Relaxed structures: amorphous SiO2/HfO2 with an oxide layer of 75% V and 25% Ag

Each slab has the added oxide between SiO2 below and HfO2 above. Learned potentials melted, quenched and relaxed it. DFT then relaxed only its middle, for up to 12 steps.

A slab (Ag2Hf24O112Si24V6), relaxed in r2SCAN:
168
Lattice="10.5 0 0 0 10.5 0 0 0 30" pbc="T T F"
O 7.79 6.24 5.428
O 10.41 6.859 5.419
O 4.939 6.402 5.48
O 6.233 4.165 5.654
O 9.533 4.225 5.759
O 2.525 7.428 5.803
O 0.733 9.463 5.79
O 2.498 0.951 5.968
Si 6.339 5.727 5.984
Si 9.263 5.832 6.011
O 10.414 1.648 6.075
O 7.831 2.153 6.05
Si 0.988 7.881 6.139
O 5.089 1.95 6.212
Si 1.001 0.464 6.416
Si 6.422 2.822 6.521
Si 9.294 2.764 6.484
Si 3.802 6.824 6.595
Si 3.625 1.691 6.88
O 2.949 3.075 7.367
O 3.467 5.588 7.629
O 6.349 5.993 7.59
O 9.305 6.053 7.635
O 4.55 7.909 7.561
O 0.857 7.606 7.741
O 0.977 0.293 8.022
O 1.061 4.887 7.978
O 3.947 0.714 8.114
O 9.174 3.035 8.108
O 6.599 3.22 8.108
O 7.126 8.416 8.065
Si 2.572 4.368 8.241
Si 5.906 7.375 8.296
Si 0.24 6.236 8.371
O 9.079 9.995 8.754
O 6.504 0.295 8.858
Si 7.905 3.385 9.085
Si 7.565 9.588 9.084
Si 4.972 0.548 9.324
Si 0.052 10.425 9.275
O 2.686 3.95 9.818
O 8.085 4.823 9.883
O 5.657 7.18 9.878
O 0.284 6.41 9.951
O 10.378 1.227 10.204
O 0.789 9.286 10.159
O 4.448 9.789 10.188
O 4.907 1.857 10.271
O 7.768 2.33 10.311
O 7.431 9.013 10.607
Si 6.433 7.833 11.15
Si 2.354 3.754 11.417
Si 8.153 5.297 11.467
Si 0.513 6.21 11.539
Si 1.151 9.137 11.738
Si 0.092 1.46 11.788
O 1.21 2.653 11.837
O 7.311 6.64 11.783
Si 4.195 9.562 11.777
Si 4.78 1.953 11.882
Si 7.729 2.506 11.925
O 1.784 5.232 11.859
O 9.662 5.484 12.03
O 2.733 8.963 12.012
O 3.753 3.208 12.127
O 0.579 7.686 12.22
O 5.366 8.497 12.194
O 7.588 4.06 12.32
O 0.58 0.02 12.413
O 4.193 0.547 12.466
O 6.305 1.939 12.507
O 9.144 1.872 12.458
O 2.396 4.243 14.637
O 7.909 5.455 14.737
O 5.193 4.592 14.805
O 4.466 9.662 14.94
O 1.904 0.2 14.964
Ag 10.039 5.208 15.403
V 3.359 0.374 15.549
O 4.014 2.053 15.458
V 3.706 3.866 15.469
V 6.548 5.444 15.626
Ag 6.235 1.307 15.714
O 6.029 7.075 15.949
O 8.227 2.087 16.156
O 0.52 7.135 16.164
Hf 5.014 8.62 16.591
O 3.198 7.512 16.74
O 3.47 4.448 17.042
O 6.576 9.792 17.027
O 6.919 4.672 17.098
O 3.464 10.271 17.214
O 10.105 3.76 17.258
V 1.63 7.347 17.318
O 10.381 0.925 17.358
V 9.239 2.21 17.412
O 1.543 6.028 18.529
O 1.3 8.62 18.581
O 8.413 0.919 18.789
O 5.011 8.692 18.77
O 8.683 5.883 18.925
O 5.168 6.017 18.872
O 8.703 8.815 18.911
O 5.176 3.525 18.973
O 1.705 3.551 19.02
Hf 6.907 9.991 18.96
O 5.291 0.745 19.117
O 8.582 3.237 19.057
Hf 10.372 4.693 19.139
Hf 3.479 4.758 19.078
Hf 6.857 4.867 19.132
Hf 10.247 10.241 19.073
O 1.617 0.557 19.297
Hf 3.495 10.252 19.28
Hf 5.117 7.411 20.372
Hf 8.662 7.406 20.369
Hf 1.568 7.51 20.42
V 8.483 2.122 20.523
Hf 1.642 2.225 20.471
Hf 5.192 2.255 20.469
O 3.266 6.359 20.453
O 10.056 1.22 20.58
O 10.471 6.338 20.571
O 6.894 6.353 20.625
O 3.459 1.185 20.728
O 7.128 1.145 20.817
O 3.329 8.885 20.798
O 6.806 8.871 20.758
O 10.469 8.94 20.842
O 3.452 3.646 20.872
O 6.988 3.597 20.87
O 10.407 3.649 20.873
O 1.654 2.492 22.512
O 5.152 2.491 22.512
O 8.653 2.491 22.514
O 1.651 7.741 22.514
O 5.153 7.741 22.516
O 8.653 7.742 22.516
O 1.656 5.017 22.706
O 5.152 5.016 22.709
O 8.654 5.015 22.712
O 1.654 10.267 22.708
O 5.155 10.266 22.708
O 8.653 10.265 22.713
Hf 3.404 3.902 22.997
Hf 6.902 3.903 22.997
Hf 10.405 3.903 22.997
Hf 3.403 9.153 22.997
Hf 6.903 9.152 23.002
Hf 10.404 9.152 23
Hf 1.655 1.239 24.096
Hf 5.154 1.237 24.096
Hf 8.653 1.238 24.097
Hf 1.655 6.487 24.096
Hf 5.153 6.487 24.098
Hf 8.655 6.487 24.098
O 3.405 0.09 24.522
O 6.903 0.09 24.527
O 10.404 0.09 24.523
O 3.403 2.53 24.469
O 6.899 2.529 24.468
O 10.404 2.529 24.467
O 3.404 5.339 24.525
O 6.902 5.34 24.522
O 10.407 5.337 24.521
O 3.4 7.78 24.468
O 6.903 7.78 24.473
O 10.404 7.777 24.47

A slab (Ag2Hf24O112Si24V6), relaxed in r2SCAN:
168
Lattice="10.5 0 0 0 10.5 0 0 0 30" pbc="T T F"
O 8.519 3.264 5.524
O 7.074 5.351 5.453
O 4.987 6.878 5.613
O 9.658 9.838 5.644
O 0.181 1.954 5.792
O 0.359 4.674 5.805
O 10.15 7.222 5.816
O 5.812 2.971 5.891
O 3.707 4.437 5.928
O 2.232 6.563 5.883
O 7.643 7.976 5.894
Si 7.146 3.866 6.122
Si 6.57 6.749 6.103
Si 9.993 3.36 6.215
Si 3.713 6.039 6.276
Si 9.18 8.419 6.32
Si 0.029 0.477 6.444
Si 0.732 6.16 6.384
O 3.584 1.677 6.536
Si 4.358 3.107 6.625
O 1.559 10.446 6.652
Si 2.772 0.63 7.495
O 7.267 3.893 7.746
O 6.54 6.491 7.692
O 9.819 3.483 7.827
O 9.779 0.637 7.888
O 3.912 6.239 7.88
O 9.44 8.628 7.939
O 0.684 6.24 8.014
O 3.672 9.899 8.096
O 4.418 3.445 8.195
O 2.139 1.494 8.723
Si 8.556 4.02 8.701
Si 5.299 6.483 8.704
O 8.817 5.601 9.024
Si 9.726 9.904 8.965
Si 10.295 6.202 9.357
O 5.127 7.953 9.352
Si 3.885 8.979 9.422
Si 4.464 3.967 9.744
O 5.505 5.234 9.725
O 2.522 8.157 9.739
O 0.732 10.063 9.838
O 8.566 10.053 10.021
Si 1.399 1.205 10.116
O 8.333 3.194 10.075
O 10.457 7.674 10.074
O 0.042 1.977 10.303
O 0.376 5.174 10.452
O 4.753 2.634 10.65
O 3.186 4.634 10.554
Si 1.228 8.53 10.635
O 4.158 9.996 10.624
O 7.79 7.124 11.012
Si 9.304 2.522 11.196
O 2.38 1.499 11.326
O 6.518 10.218 11.635
Si 8.103 10.274 11.576
Si 3.806 2.105 11.898
O 8.632 1.266 11.958
Si 4.978 10.022 12.025
Si 0.095 5.033 12.051
O 1.362 8.818 12.137
Si 3.12 4.867 12.194
O 9.857 3.6 12.254
V 8.197 7.31 12.524
O 8.665 9.053 12.467
O 4.486 0.902 12.72
O 1.592 5.158 12.679
O 4.107 6.06 12.667
O 9.628 6.176 12.659
O 3.526 3.41 12.821
O 4.715 8.661 12.828
O 6.626 6.915 13.275
Si 5.026 7.181 13.452
Ag 1.43 7.883 14.014
O 0.702 2.188 14.539
O 8.889 7.669 14.715
O 8.972 0.044 14.79
O 4.687 7.193 15.018
V 9.769 1.592 15.31
O 8.695 2.752 15.381
Ag 9.967 5.941 15.512
O 5.878 1.89 15.699
V 8.908 9.04 15.7
O 2.026 6.864 15.759
O 3.295 1.335 15.928
Hf 1.756 2.675 16.256
V 3.467 7.452 16.322
O 0.48 4.275 16.458
O 3.731 3.687 16.645
O 10.35 9.069 16.598
V 4.67 2.013 16.701
O 3.275 9.077 16.718
O 7.62 9.063 16.816
O 0.161 1.412 16.869
O 3.858 6.706 17.84
O 4.813 0.785 18.136
O 9.22 6.035 18.19
O 5.697 3.05 18.336
O 1.873 3.144 18.275
Hf 0.128 10.108 18.342
O 8.724 0.644 18.444
Hf 0.065 4.555 18.388
O 1.957 0.571 18.468
O 8.438 3.564 18.509
Hf 3.605 4.551 18.516
O 1.798 5.58 18.553
O 5.41 8.818 18.59
O 5.649 5.392 18.666
Hf 3.476 9.64 18.721
Hf 7.335 9.549 18.807
O 1.495 8.635 18.937
V 6.936 4.137 19.138
O 9.256 8.761 19.18
Hf 5.278 7.134 19.809
Hf 5.237 1.754 19.93
Hf 1.836 1.931 19.927
O 0.026 3.093 19.936
Hf 8.86 6.93 19.89
Hf 8.857 1.921 19.952
O 3.649 3.057 20.012
Hf 1.972 6.99 19.968
O 7.103 7.993 20.123
O 3.615 8.24 20.227
O 6.967 0.446 20.319
O 0.079 0.579 20.332
O 3.622 0.48 20.42
O 7.348 5.478 20.362
O 3.634 5.731 20.378
O 0.129 5.983 20.427
O 6.969 2.984 20.453
O 1.851 1.636 22.055
O 5.356 1.632 22.055
O 8.854 1.635 22.058
O 1.851 6.886 22.057
O 5.356 6.883 22.052
O 8.857 6.884 22.052
O 5.354 4.355 22.245
O 5.355 9.604 22.248
O 8.854 9.607 22.249
O 1.855 4.357 22.251
O 8.855 4.356 22.254
O 1.853 9.608 22.254
Hf 0.103 0.222 22.541
Hf 3.605 0.22 22.537
Hf 7.105 0.222 22.539
Hf 0.105 5.472 22.54
Hf 3.605 5.471 22.536
Hf 7.105 5.47 22.535
Hf 1.854 2.884 23.64
Hf 5.354 2.885 23.638
Hf 8.854 2.884 23.644
Hf 1.853 8.135 23.642
Hf 5.355 8.133 23.638
Hf 8.854 8.133 23.638
O 0.104 1.59 24.015
O 3.604 1.588 24.009
O 7.105 1.589 24.014
O 0.102 6.839 24.015
O 3.606 6.837 24.01
O 7.106 6.839 24.008
O 0.105 4.032 24.068
O 3.605 4.03 24.063
O 7.101 4.032 24.065
O 0.101 9.282 24.066
O 3.605 9.279 24.064
O 7.103 9.281 24.065

A slab (Ag2Hf24O112Si24V6), relaxed in r2SCAN:
168
Lattice="10.5 0 0 0 10.5 0 0 0 30" pbc="T T F"
O 1.726 0.815 5.443
O 8.563 4.352 5.496
O 4.494 1.259 5.641
O 8.873 7.211 5.576
O 9.904 9.843 5.564
O 7.326 1.817 5.767
O 9.898 2.016 5.801
O 2.766 3.223 5.824
O 5.592 3.574 6.048
Si 0.227 0.651 6.105
Si 2.967 1.622 6.135
O 6.58 5.995 6.105
Si 8.563 2.838 6.182
Si 8.208 5.837 6.152
Si 5.797 2.002 6.309
O 1.761 5.754 6.329
Si 9.53 8.482 6.391
Si 2.728 4.519 6.777
Si 5.654 4.928 6.913
O 0.451 7.987 6.945
O 4.114 5.325 7.039
Si 1.43 6.865 7.48
O 8.553 8.902 7.605
O 0.432 0.506 7.721
O 2.876 1.287 7.729
O 8.64 5.703 7.723
O 8.455 3.114 7.796
O 5.712 1.647 7.88
O 2.737 7.598 8.11
O 2.188 3.916 8.193
O 6.353 4.644 8.36
Si 7.969 4.474 8.57
Si 1.719 0.686 8.704
O 0.811 6.047 8.732
O 6.681 10.021 9.023
Si 8.082 9.222 9.102
Si 5.959 0.932 9.284
Si 1.66 4.835 9.399
O 2.183 9.788 9.354
Si 2.799 8.326 9.558
O 7.899 7.839 9.915
O 1.373 1.591 10.004
O 9.101 10.161 9.982
O 8.355 4.457 10.114
O 4.341 8.286 10.078
O 4.608 0.696 10.163
O 6.911 1.873 10.205
O 2.956 5.327 10.269
O 0.64 4.147 10.409
O 1.953 7.617 10.786
Si 2.63 6.314 11.536
Si 7.736 7.734 11.532
Si 1.366 1.395 11.623
Si 9.274 10.254 11.6
Si 8.227 4.679 11.721
Si 4.707 8.22 11.673
Si 4.339 0.611 11.777
Si 7.019 1.924 11.818
O 7.744 6.192 11.926
O 6.276 8.255 11.945
O 0.289 0.205 11.97
Si 0.627 4.233 12.026
O 2.895 1.224 12.117
O 8.276 0.929 12.244
O 8.826 8.788 12.176
O 7.301 3.449 12.277
O 3.956 6.895 12.274
O 4.192 9.6 12.332
O 5.62 1.377 12.455
O 0.923 2.709 12.467
O 9.639 4.571 12.48
O 1.652 5.426 12.49
O 7.833 5.524 14.481
Ag 8.962 1.474 14.594
O 1.251 0.277 15.176
O 1.133 3.004 15.529
O 8.832 3.33 15.831
V 7.683 4.678 15.815
V 2.044 1.627 15.892
O 8.721 10.028 15.88
O 3.768 1.899 16.037
O 6.062 4.109 15.978
O 6.089 9.383 16.213
O 10.166 7.932 16.567
Ag 4.066 9.364 16.639
O 0.104 5.234 16.756
Hf 0.196 10.058 16.918
V 7.316 10.232 16.871
O 6.752 1.324 17.225
Hf 10.367 3.03 17.209
Hf 4.685 3.302 17.211
O 3.446 4.767 17.211
O 8.151 5.685 17.235
O 2.11 9.129 17.256
O 1.415 1.397 17.453
V 9.975 6.572 17.48
O 9.472 1.247 17.59
O 7.67 9.77 18.644
O 8.89 3.477 18.845
O 6.314 3.571 18.766
O 0.951 3.713 18.833
O 0.894 6.745 18.777
O 0.19 9.556 18.831
O 3.76 3.115 19.045
O 3.487 6.879 19.018
Hf 7.736 1.785 19.075
Hf 2.66 4.932 19.056
O 8.927 6.957 19.072
Hf 2.259 8.512 19.146
O 6.507 6.995 19.187
Hf 7.655 5.173 19.335
O 5.061 0.235 19.352
V 7.667 8.39 19.771
O 2.416 10.484 19.834
O 9.352 1.42 20.293
Hf 10.384 3.371 20.534
Hf 4.914 6.919 20.535
Hf 0.358 0.071 20.561
V 4.054 0.089 20.603
Hf 5.099 3.294 20.577
Hf 10.366 6.789 20.613
O 3.964 5.078 20.652
O 9.144 5.1 20.743
O 3.882 8.672 20.712
O 6.74 1.977 20.824
O 9.002 8.603 20.796
O 6.447 5.12 20.975
O 1.204 5.18 20.96
O 1.131 8.494 20.985
O 6.488 8.61 20.981
O 1.182 1.84 21.072
O 3.998 1.66 21.271
O 0.059 3.417 22.657
O 5.309 3.417 22.663
O 0.057 6.919 22.659
O 5.306 6.92 22.664
O 0.056 10.417 22.659
O 5.305 10.418 22.664
O 2.588 3.418 22.857
O 7.836 3.419 22.861
O 2.585 6.918 22.858
O 7.834 6.921 22.862
O 2.584 10.418 22.858
O 7.833 10.419 22.861
Hf 1.473 1.669 23.142
Hf 6.723 1.669 23.149
Hf 1.475 5.166 23.142
Hf 6.724 5.169 23.148
Hf 1.472 8.668 23.142
Hf 6.721 8.669 23.151
Hf 4.059 3.417 24.248
Hf 9.311 3.418 24.245
Hf 4.057 6.917 24.248
Hf 9.31 6.919 24.245
Hf 4.056 10.418 24.248
Hf 9.31 10.418 24.245
O 0.105 1.669 24.613
O 5.354 1.668 24.621
O 0.105 5.166 24.613
O 5.354 5.167 24.618
O 0.105 8.669 24.616
O 5.353 8.668 24.623
O 2.912 1.669 24.671
O 8.164 1.669 24.674
O 2.913 5.168 24.672
O 8.166 5.171 24.673
O 2.912 8.668 24.67
O 8.165 8.67 24.674

A slab (Ag2Hf24O112Si24V6), relaxed in r2SCAN:
168
Lattice="10.5 0 0 0 10.5 0 0 0 30" pbc="T T F"
O 9.453 1.031 5.502
O 2.692 1.472 5.514
O 0.976 9.902 5.494
O 3.265 4.152 5.736
O 9.105 8.671 5.7
O 3.424 9.337 5.687
O 4.354 6.725 5.76
O 8.498 3.562 5.883
Si 9.963 10.041 6.013
O 0.69 3.065 6.132
Si 2.359 10.477 6.109
O 5.934 4.643 6.171
O 8.193 6.123 6.227
Si 9.647 2.476 6.296
Si 2.338 2.895 6.264
Si 4.397 5.188 6.375
Si 4.208 8.184 6.507
Si 7.524 4.675 6.611
Si 8.807 7.499 6.833
O 5.645 8.907 6.785
O 9.979 10.101 7.635
O 2.252 0.192 7.741
O 10.143 7.243 7.697
O 2.799 2.696 7.821
O 9.347 2.107 7.86
O 3.961 5.355 7.943
O 3.351 7.867 7.86
O 7.769 8.031 7.94
O 7.481 0.161 7.987
Si 6.704 9.219 7.97
O 7.533 4.379 8.198
Si 9.003 0.622 8.417
Si 2.952 1.328 8.685
Si 3.072 6.487 8.695
O 1.5 6.109 8.828
O 4.458 0.77 8.949
Si 0.465 7.346 9.078
O 1.463 8.607 9.445
O 5.916 9.163 9.4
Si 7.629 4.149 9.776
O 9.308 0.355 9.972
O 2.163 1.319 10.081
O 3.248 3.955 10.123
Si 4.981 10.267 10.123
O 7.482 2.561 10.15
O 9.059 4.784 10.212
O 3.39 6.963 10.255
O 10.098 7.235 10.452
O 6.428 4.877 10.61
Si 2.578 8.369 10.645
O 0.174 2.914 10.653
O 3.701 9.524 10.818
O 5.817 0.675 11.171
Si 10.252 4.368 11.211
Si 1.27 1.907 11.261
O 1.193 5.166 11.389
Si 6.94 1.798 11.502
Si 9.462 0.222 11.582
V 2.812 4.375 11.567
Si 10.482 7.888 11.918
O 1.6 8.218 11.944
O 0.423 0.798 12.052
Si 5.953 4.558 12.136
O 9.524 9.19 12.067
O 8.208 1.048 12.203
O 2.256 2.788 12.256
O 6.309 2.983 12.431
O 4.338 4.784 12.37
O 9.651 4.356 12.721
O 6.714 5.566 13.13
O 10.126 6.903 13.137
Si 10.149 5.443 13.839
O 1.166 5.009 14.307
O 5.907 9.941 14.338
Ag 2.662 2.647 14.516
Si 6.475 6.327 14.547
O 4.84 6.665 14.631
O 7.319 7.727 14.62
O 9.315 5.335 15.199
O 3.193 0.77 15.399
V 6.856 9.321 15.422
O 8.258 10.457 15.646
O 6.767 5.324 15.771
V 1.234 4.778 16.108
O 3.253 8.602 16.143
V 4.397 7.312 16.204
O 2.769 4.154 16.26
O 7.783 2.638 16.52
O 5.885 7.975 16.586
V 2.861 10.309 16.67
O 0.145 3.533 16.776
Hf 8.311 4.561 16.757
O 0.966 6.256 16.872
O 1.203 10.288 16.921
O 6.302 10.34 16.936
V 7.815 0.991 17.054
O 4.309 6.106 17.401
Ag 4.645 3.709 17.614
O 9.2 0.851 18.043
O 3.691 0.477 18.112
O 6.967 5.114 18.421
O 9.479 5.006 18.459
O 9.705 8.322 18.611
O 6.802 1.332 18.668
O 1.639 4.847 18.846
O 1.699 8.329 18.756
O 4.466 8.408 18.785
O 1.278 1.448 18.866
Hf 0.432 3.241 18.852
Hf 5.742 6.768 18.901
O 6.961 8.429 18.866
Hf 0.402 9.994 18.869
Hf 0.42 6.662 18.953
Hf 5.607 10.082 18.999
O 3.967 3.07 19.72
O 9.371 3.015 20.031
Hf 2.911 1.352 20.136
Hf 8.094 1.409 20.244
Hf 8.128 4.85 20.163
O 4.211 6.365 20.183
Hf 3.044 8.36 20.227
Hf 8.401 8.388 20.24
Hf 3.006 4.749 20.297
O 9.412 10.22 20.331
O 9.427 6.566 20.422
O 4.18 10.266 20.482
O 6.87 6.547 20.65
O 1.639 10.063 20.603
O 1.608 3.123 20.729
O 6.987 3.159 20.734
O 1.672 6.644 20.674
O 6.866 10.174 20.689
O 2.794 1.37 22.334
O 8.045 1.369 22.336
O 2.794 4.864 22.332
O 8.043 4.866 22.337
O 2.792 8.369 22.33
O 8.042 8.367 22.335
O 0.266 1.372 22.531
O 5.516 1.365 22.524
O 0.264 4.868 22.528
O 5.515 4.862 22.529
O 0.265 8.369 22.53
O 5.514 8.363 22.526
Hf 1.384 3.12 22.819
Hf 6.634 3.114 22.817
Hf 1.379 6.618 22.814
Hf 6.63 6.613 22.818
Hf 1.38 10.12 22.816
Hf 6.631 10.115 22.817
Hf 4.048 1.363 23.918
Hf 9.297 1.369 23.921
Hf 4.045 4.861 23.918
Hf 9.296 4.866 23.921
Hf 4.043 8.363 23.915
Hf 9.293 8.367 23.92
O 2.753 3.118 24.294
O 5.195 3.11 24.343
O 8.002 3.117 24.294
O 10.445 3.12 24.347
O 2.749 6.619 24.285
O 5.19 6.612 24.342
O 7.998 6.62 24.293
O 10.441 6.616 24.343
O 2.75 10.115 24.289
O 5.192 10.114 24.339
O 8 10.117 24.292
O 10.441 10.119 24.342

A slab (Ag2Hf24O112Si24V6), relaxed in r2SCAN:
168
Lattice="10.5 0 0 0 10.5 0 0 0 30" pbc="T T F"
O 9.097 1.572 5.336
O 8.231 4.339 5.424
O 7.171 6.848 5.426
O 8.261 9.441 5.481
O 0.413 10.182 5.725
Si 9.341 0.075 5.987
Si 8.939 3.014 6.128
O 5.529 4.785 6.096
Si 7.1 5.345 6.106
Si 7.196 8.347 6.114
O 5.653 8.899 6.131
O 3.192 10.084 6.077
O 5.599 0.946 6.31
O 2.897 3.779 6.549
O 10.487 3.394 6.639
Si 4.717 10.113 6.697
Si 1.708 10.411 6.709
O 1.726 1.472 7.147
O 7.702 2.66 7.151
Si 1.526 3.075 7.213
Si 4.393 4.19 7.155
Si 6.295 1.896 7.448
O 9.164 0.213 7.605
O 7.702 8.119 7.643
O 7.541 5.536 7.666
O 5.116 2.912 7.85
O 1.435 9.415 7.965
O 4.487 10.1 8.306
O 4.138 5.215 8.387
O 6.744 0.899 8.64
Si 7.386 6.855 8.61
O 1.603 3.578 8.746
Si 8.28 0.438 8.925
O 5.848 6.997 9.109
O 8.982 1.721 9.617
Si 1.408 9.686 9.57
Si 5.023 5.694 9.689
O 8.431 6.764 9.823
O 0.808 0.653 9.946
Si 4.358 10.127 9.915
O 8.132 9.736 9.995
O 2.895 9.484 10.178
Si 1.573 3.82 10.312
O 6.07 4.577 10.316
O 0.472 8.605 10.309
O 4.313 1.093 10.616
O 5.552 9.334 10.64
Si 10.2 1.62 10.659
O 1.573 5.376 10.71
O 0.287 3.092 10.93
O 2.925 3.215 10.942
O 4.054 6.202 10.879
Si 7.056 9.485 11.211
Si 8.419 6.83 11.45
Si 3.413 1.884 11.696
Si 2.665 6.076 11.684
Si 6.824 4.256 11.768
Si 0.581 8.098 11.841
O 7.471 8.076 11.887
O 7.544 2.808 12.038
O 7.914 5.415 12
O 9.585 1.124 12.065
O 9.896 7.045 12.058
O 2.058 7.505 12.096
O 2.146 0.993 12.214
O 7.113 0.219 12.251
Si 8.12 1.413 12.741
O 5.655 4.445 12.87
O 0.454 9.313 12.915
O 4.128 2.311 13.052
O 2.777 5.289 13.109
V 1.485 0.08 13.557
Si 5.087 3.315 13.872
O 8.364 1.153 14.344
O 2.74 9.921 14.416
O 0.562 1.082 14.515
O 6.235 2.42 14.456
V 3.296 5.521 14.782
O 4.109 7.005 14.984
O 4.29 4.097 15.069
O 8.897 5.352 15.273
O 5.438 9.979 15.424
Hf 6.631 0.934 15.685
V 9.777 0.867 15.936
O 2.102 5.417 15.896
Hf 3.834 8.834 15.889
Ag 0.304 4.235 16.215
O 7.956 7.617 16.425
O 8.218 0.072 16.631
O 9.814 2.334 16.618
V 8.231 5.939 16.623
O 2.077 8.32 16.584
O 0.298 10.375 16.787
O 6.686 4.936 16.921
O 5.871 2.17 17.1
O 3.537 10.435 17.524
O 4.599 8.153 17.758
V 6.128 3.645 17.916
O 9.384 5.654 17.889
Ag 3.438 6.058 18.022
Hf 7.95 8.946 18.037
Hf 1.235 9.026 18.183
O 9.858 8.375 18.39
O 6.186 10.112 18.59
V 4.417 9.629 18.686
O 4.761 4.114 18.873
O 7.337 3.28 19.011
O 7.06 7.44 18.972
O 1.419 7.084 19.051
O 0.999 0.255 19.392
Hf 9.989 6.554 19.685
O 2.955 8.983 19.738
O 8.37 10.235 19.684
O 4.545 0.219 20.242
Hf 6.613 0.309 20.578
O 8.612 5.316 20.563
O 3.226 2.399 20.713
Hf 10.018 0.211 20.819
Hf 2.495 0.565 20.832
O 3.525 5.722 20.789
O 9.031 7.853 20.807
Hf 4.372 3.926 20.913
Hf 7.24 7.08 20.878
Hf 2.277 7.207 20.9
Hf 7.808 3.549 20.988
O 8.654 1.788 21.068
O 0.752 5.964 21.247
O 6.035 2.315 21.297
O 0.811 1.646 21.437
O 6.154 5.232 21.36
O 6.314 8.961 21.358
O 0.932 9.171 21.42
O 2.187 0.261 23.004
O 7.439 0.269 23.011
O 2.189 3.765 23.006
O 7.439 3.759 23.011
O 2.188 7.263 23.009
O 7.438 7.263 23.01
O 4.911 0.265 23.2
O 10.16 0.263 23.2
O 4.911 3.763 23.204
O 10.161 3.765 23.202
O 4.912 7.263 23.205
O 10.16 7.264 23.203
Hf 0.775 2.014 23.486
Hf 6.029 2.014 23.496
Hf 0.776 5.515 23.492
Hf 6.025 5.512 23.494
Hf 0.776 9.014 23.49
Hf 6.026 9.015 23.491
Hf 3.439 0.262 24.59
Hf 8.691 0.263 24.595
Hf 3.439 3.761 24.592
Hf 8.691 3.762 24.595
Hf 3.44 7.262 24.593
Hf 8.69 7.263 24.594
O 2.145 2.014 24.959
O 4.587 2.011 25.018
O 7.396 2.016 24.974
O 9.839 2.012 25.015
O 2.145 5.514 24.967
O 4.587 5.512 25.018
O 7.396 5.515 24.967
O 9.838 5.513 25.018
O 2.145 9.017 24.965
O 4.586 9.013 25.015
O 7.396 9.017 24.965
O 9.838 9.014 25.018
